Relaxed structures: amorphous Fe63B21P16

A learned potential made each cell by melting and quenching, and DFT then relaxed it at 0 K.

A cell of the glass, with its volume free (B20Fe62P16), relaxed in r2SCAN:
98
Lattice="10.0963 0 0 0 10.0963 0 0 0 10.0963" pbc="T T T"
B 0.974 9.558 0.055
Fe 2.468 7.923 0.22
Fe 9.902 7.67 0.419
Fe 9.094 0.219 0.729
Fe 2.623 2.796 0.716
Fe 2.906 0.168 0.815
Fe 5.931 2.194 0.816
B 8.639 3.989 0.945
B 1.016 0.903 1.091
Fe 0.223 2.791 1.219
B 1.389 4.486 1.183
Fe 8.094 6.081 1.324
P 6.576 4.322 1.442
Fe 4.301 6.386 1.402
B 3.091 4.769 1.473
Fe 5.242 9.968 1.49
P 6.222 7.776 1.57
B 7.177 0.486 1.746
Fe 1.745 6.369 2.001
Fe 8 2.396 2.055
P 4.007 1.704 2.212
Fe 4.61 3.815 2.277
P 3.277 8.125 2.256
Fe 8.34 8.37 2.336
Fe 0.97 9.136 2.251
B 9.925 1.067 2.385
Fe 9.899 4.992 2.513
Fe 1.846 1.418 2.909
B 0.041 7.189 2.873
B 6.493 9.434 2.971
Fe 2.065 3.852 3.146
Fe 6.471 5.964 3.136
Fe 5.954 1.386 3.478
B 8.613 6.484 3.479
Fe 3.85 9.827 3.492
Fe 8.269 0.397 3.575
Fe 9.744 2.627 3.691
Fe 3.797 6.12 3.836
B 0.286 0.611 4.031
Fe 1.941 7.689 4.053
Fe 3.623 2.181 4.378
P 4.658 4.125 4.378
Fe 9.888 8.739 4.379
Fe 8.443 4.672 4.564
P 7.616 2.484 4.688
P 5.592 7.233 4.774
P 0.694 4.357 4.939
Fe 6.205 9.326 4.966
Fe 2.008 10.014 5.044
B 8.146 9.256 5.239
Fe 1.322 2.203 5.332
Fe -0.001 6.482 5.301
Fe 7.78 7.185 5.294
P 4.539 0.577 5.518
Fe 6.303 5.102 5.602
B 9.413 3.078 5.668
Fe 3.83 8.435 5.724
Fe 9.103 0.991 5.91
P 2.585 6.465 5.891
Fe 5.519 2.712 5.991
Fe 2.951 4.129 6.018
B 9.277 8.47 6.297
B 8.514 5.447 6.411
Fe 1.204 8.3 6.626
Fe 7.844 3.404 6.959
P 1.036 0.672 7.067
Fe 3.239 1.734 7.097
Fe 7.514 9.033 7.19
Fe 0.312 3.044 7.496
Fe 1.145 5.361 7.452
Fe 5.252 9.964 7.513
Fe 4.464 5.603 7.558
Fe 7.027 6.068 7.643
P 7.611 1.123 7.676
B 4.299 3.513 7.65
B 5.95 4.196 7.678
Fe 9.289 7.018 7.749
P 5.601 7.751 7.812
Fe 3.274 7.567 7.882
B 8.935 4.884 8.041
Fe 5.832 2.277 8.402
Fe 9.634 9.554 8.448
P 2.418 3.524 8.484
Fe 2.541 9.707 8.488
P 1.145 7.292 8.713
Fe 1.113 1.501 9.23
B 8.288 6.134 9.322
Fe 8.78 2.364 9.373
Fe 7.319 4.241 9.389
P 4.54 0.726 9.482
B 4.089 6.558 9.485
Fe 7.687 8.133 9.61
Fe 6.948 0.294 9.69
Fe 2.385 5.494 9.675
Fe 4.578 4.318 9.771
Fe 6.115 6.284 9.829
Fe 4.895 8.525 9.777
Fe 9.983 4.994 9.878

A cell of the glass, with its volume free (B22Fe64P16), relaxed in r2SCAN:
102
Lattice="10.1912 0 0 0 10.1912 0 0 0 10.1912" pbc="T T T"
Fe 1.536 5.895 0.157
P 2.205 2.788 0.319
Fe 0.014 3.852 0.345
B 8.463 7.927 0.297
Fe 5.331 5.512 0.38
Fe 9.195 10.06 0.564
B 5.572 2.351 0.67
B 3.392 6.005 0.747
Fe 2.074 0.531 0.774
Fe 4.962 7.958 0.812
Fe 7.452 3.43 0.883
Fe 5.495 0.347 1.229
Fe 10.038 7.551 1.404
B 0.088 5.512 1.504
Fe 2.519 7.97 1.462
Fe 8.079 5.925 1.553
B 3.728 9.696 1.579
P 9.674 2.102 1.681
Fe 2.15 4.386 1.816
Fe 7.467 8.348 2.014
P 0.783 9.39 1.953
P 7.55 0.4 2.077
Fe 3.404 1.969 2.139
P 5.972 6.673 2.441
Fe 3.974 6.049 2.621
Fe 5.924 2.422 2.674
P 4.268 3.9 2.815
Fe 10.047 3.999 2.925
P 7.584 4.047 3.026
B 4.498 0.52 3.088
Fe 0.708 1.036 3.091
Fe 1.171 6.155 3.197
B 9.047 7.405 3.216
Fe 4.731 8.558 3.187
Fe 2.632 9.759 3.327
Fe 8.395 1.901 3.455
B 2.809 7.575 3.493
Fe 6.299 0.295 3.949
Fe 7.484 6.33 3.949
Fe 0.528 8.463 4.035
Fe 2.441 4.056 4.231
P 2.585 1.662 4.286
Fe 5.818 4.486 4.35
B 3.203 6.136 4.498
Fe 7.978 8.822 4.463
B 6.889 2.596 4.62
P 9.5 0.415 4.756
B 0.408 4.763 4.757
Fe 0.503 2.596 4.935
Fe 4.824 2.407 5.026
Fe 8.455 4.356 5.02
Fe 5.108 6.717 5.021
B 5.633 8.654 5.065
Fe 4.274 0.086 5.256
Fe 9.352 6.867 5.425
Fe 2.974 8.237 5.364
Fe 1.413 0.13 5.671
Fe 1.597 6.22 5.667
B 6.777 5.548 5.844
Fe 7.644 1.137 5.923
Fe 3.823 4.721 6.047
B 0.964 8.119 6.027
B 6.37 9.783 6.058
B 9.948 5.042 6.343
Fe 6.992 7.574 6.349
Fe 2.812 2.037 6.482
Fe 9.45 9.109 6.534
Fe 6.577 3.488 6.586
Fe 9.152 2.932 6.737
B 0.793 1.907 6.829
Fe 1.467 4.014 6.877
P 3.474 6.731 6.936
P 3.257 0.07 7.321
Fe 8.169 5.498 7.348
Fe 4.923 8.619 7.26
Fe 5.421 1.057 7.496
P 4.453 3.187 7.451
B 8.632 7.487 7.615
Fe 5.517 5.778 7.668
Fe 1.886 8.667 7.71
B 7.365 1.901 7.804
Fe 0.492 6.484 7.764
Fe 7.453 9.567 7.883
B 9.906 4.439 8.055
Fe 9.237 0.944 8.223
Fe 0.793 2.476 8.753
Fe 8.336 3.371 8.85
B 1.204 4.642 8.881
Fe 9.627 8.549 8.983
P 0.946 0.076 9.056
Fe 5.865 3.32 9.12
Fe 3.357 4.537 9.089
Fe 3.666 7.021 9.126
Fe 7.004 7.403 9.13
P 7.135 5.161 9.373
P 5.843 9.397 9.437
Fe 4.033 1.785 9.525
Fe 3.589 9.518 9.541
Fe 9.309 5.99 9.618
P 1.418 7.844 9.633
Fe 7.099 1.192 9.792
B 9.143 1.992 10.05

A cell of the glass, with its volume free (B20Fe62P16), relaxed in r2SCAN:
98
Lattice="10.0799 0 0 0 10.0799 0 0 0 10.0799" pbc="T T T"
Fe 7.634 3.531 0.023
Fe 5.234 0.913 0.1
Fe 9.724 1.525 0.079
B 1.165 3.096 0.234
B 8.254 9.759 0.282
Fe 3.444 3.168 0.361
P 5.62 4.674 0.522
P 2.892 5.862 0.505
Fe 1.174 8.664 0.528
Fe 4.977 6.899 0.613
Fe 8.925 7.86 0.723
Fe 1.982 1.186 0.811
Fe 7.431 6.052 0.802
Fe 9.749 4.653 0.9
Fe 3.62 9.164 1.191
Fe 7.451 1.138 1.286
Fe 6.302 8.982 1.27
B 0.521 6.704 1.497
Fe 5.623 2.815 1.762
P 8.721 2.846 1.909
Fe 1.926 4.38 1.886
B 8.389 9.39 2.036
P 4.03 1.186 2.067
B 9.077 6.36 2.278
Fe 2.416 7.191 2.3
Fe 4.359 5.298 2.516
P 1.578 9.674 2.455
Fe 9.737 0.977 2.69
P 4.729 7.69 2.697
Fe 7.413 7.505 2.835
Fe 10.02 8.199 2.913
Fe 8.037 4.76 3.023
P 6.673 0.327 3.144
Fe 3.415 3.012 3.144
Fe 0.552 5.577 3.505
Fe 3.395 9.405 3.693
Fe 7.427 2.321 3.794
P 1.576 2.041 3.87
Fe 9.843 3.219 3.93
P 5.624 3.698 3.855
Fe 4.987 1.375 4.192
P 2.79 5.891 4.239
Fe 5.77 8.776 4.213
Fe 8.42 9.445 4.202
Fe 0.957 0.027 4.589
Fe 8.959 6.803 4.721
B 9.119 1.335 4.753
Fe 1.445 7.65 4.853
B 8.999 4.737 4.985
Fe 2.121 3.882 5.089
B 4.019 2.943 5.195
P 6.778 7.133 5.156
Fe 4.497 4.928 5.335
Fe 6.959 4.857 5.295
B 9.806 8.607 5.497
Fe 3.812 7.572 5.567
Fe 6.904 0.644 5.681
B 2.595 9.261 5.682
P 4.574 9.803 5.737
Fe 3.008 1.281 5.997
Fe 8.437 2.82 6.089
B 0.124 4.137 6.109
Fe 0.691 2.082 6.176
Fe 5.873 2.717 6.247
Fe 9.064 0.25 6.466
Fe 8.161 8.058 6.715
Fe 2.422 5.852 6.849
Fe 8.747 5.407 6.938
Fe 5.828 8.391 6.915
B 2.304 8.082 6.982
Fe 1.2 9.859 7.024
B 1.534 3.815 7.138
P 4.782 6.377 7.111
Fe 0.319 7.274 7.09
B 5.44 4.49 7.218
Fe 3.562 3.344 7.292
B 7.35 9.763 7.515
B 0.559 5.215 7.576
Fe 5.364 0.624 7.797
P 7.407 3.805 7.815
B 9.978 1.173 8.052
Fe 9.738 3.397 8.403
Fe 1.757 2.052 8.513
Fe 6.578 5.799 8.528
B 1.351 8.529 8.538
Fe 7.689 1.394 8.636
B 3.801 1.787 8.731
P 8.538 6.917 8.71
Fe 9.339 9.264 8.696
Fe 3.048 9.922 8.742
Fe 2.984 7.3 8.832
Fe 5.494 3.026 8.888
Fe 4.223 5.163 8.856
B 1.035 0.173 9.142
Fe 1.825 4.546 9.094
Fe 6.992 8.497 9.101
P 4.822 8.71 9.31
Fe 0.647 6.592 9.417

A cell of the glass, with its volume free (B22Fe64P16), relaxed in r2SCAN:
102
Lattice="10.2444 0 0 0 10.2444 0 0 0 10.2444" pbc="T T T"
Fe 3.308 7.071 0.089
Fe 3.622 3.02 0.428
Fe 9.656 8.146 0.374
Fe 0.596 0.237 0.565
B 2.601 1.133 0.555
Fe 5.881 4.211 0.619
B 5.552 2.222 0.875
Fe 7.675 2.524 0.961
Fe 4.792 8.782 1.014
P 1.558 8.378 1.09
Fe 7.38 8.352 1.21
Fe 9.909 4.04 1.313
B 1.869 4.089 1.296
Fe 1.023 6.142 1.464
B 7.627 4.405 1.647
B 9.051 9.676 1.552
Fe 6.477 0.459 1.739
Fe 3.722 5.18 1.683
Fe 8.599 6.161 1.764
B 4.761 6.931 1.792
Fe 1.519 2.109 1.974
Fe 9.318 1.337 2.125
Fe 2.69 10.038 2.147
Fe 4.234 1.764 2.478
B 3.013 3.428 2.476
Fe 6.222 5.745 2.703
Fe 2.882 7.534 2.652
B 4.723 10.048 2.658
Fe 6.125 3.122 2.842
B 7.586 1.592 3.22
B 9.85 5.319 3.19
P 7.565 7.524 3.333
Fe 5.506 8.238 3.289
Fe 8.668 3.513 3.372
Fe 1.243 4.161 3.429
Fe 8.093 9.705 3.356
Fe 0.714 0.22 3.519
B 4.299 6.296 3.479
B 0.251 2.333 3.601
P 0.934 6.696 3.672
B 3.709 9.198 3.692
Fe 2.547 2.025 4.102
Fe 4.136 4.165 4.12
Fe 5.97 0.53 4.185
Fe 8.362 5.932 4.474
B 3.926 7.752 4.548
B 4.788 2.241 4.563
P 6.708 4.569 4.644
Fe 9.028 1.138 4.708
Fe 2.041 8.806 4.816
Fe 2.615 6.172 4.94
Fe 7.037 2.484 5.096
Fe 5.413 6.363 5.266
P 9.924 9.389 5.361
P 2.185 4.017 5.468
Fe 7.779 8.499 5.462
Fe 10.178 4.778 5.649
Fe 0.121 7.25 5.615
Fe 0.688 2.347 5.691
P 2.162 0.551 5.907
P 5.427 1.486 6.372
Fe 3.381 2.398 6.438
P 8.841 2.57 6.449
Fe 5.481 3.927 6.505
P 8.423 6.655 6.595
Fe 3.901 7.765 6.633
P 5.914 8.639 6.722
Fe 7.927 4.527 6.911
Fe 3.544 5.26 6.965
P 1.713 6.8 7.032
Fe 9.197 0.424 7.198
Fe 1.473 9.063 7.233
Fe 6.189 6.442 7.649
Fe 3.817 10.23 7.585
Fe 1.292 1.117 7.993
Fe 6.459 0.288 8.063
Fe 10.189 3.425 8.105
Fe 9.921 5.823 8.066
P 2.862 3.403 8.393
B 3.008 8.052 8.419
B 4.229 6.746 8.456
Fe 5.073 2.369 8.599
Fe 7.781 2.392 8.576
P 6.428 4.325 8.603
Fe 7.639 8.386 8.726
P 10.135 9.428 8.823
Fe 5.07 8.567 8.877
B 3.09 1.453 9.109
Fe 4.343 4.919 9.193
Fe 1.102 7.409 9.158
Fe 1.69 5.07 9.606
Fe 2.574 9.596 9.632
Fe 8.24 4.757 9.83
B 6.533 1.272 9.929
Fe 1.412 2.639 9.882
Fe 8.368 0.234 9.993
P 9.575 2.196 10.069
B 8.189 6.837 10.06
B 6.389 9.685 10.062
Fe 4.585 0.611 10.233
B 9.87 6.07 10.177
Fe 5.973 6.558 10.201
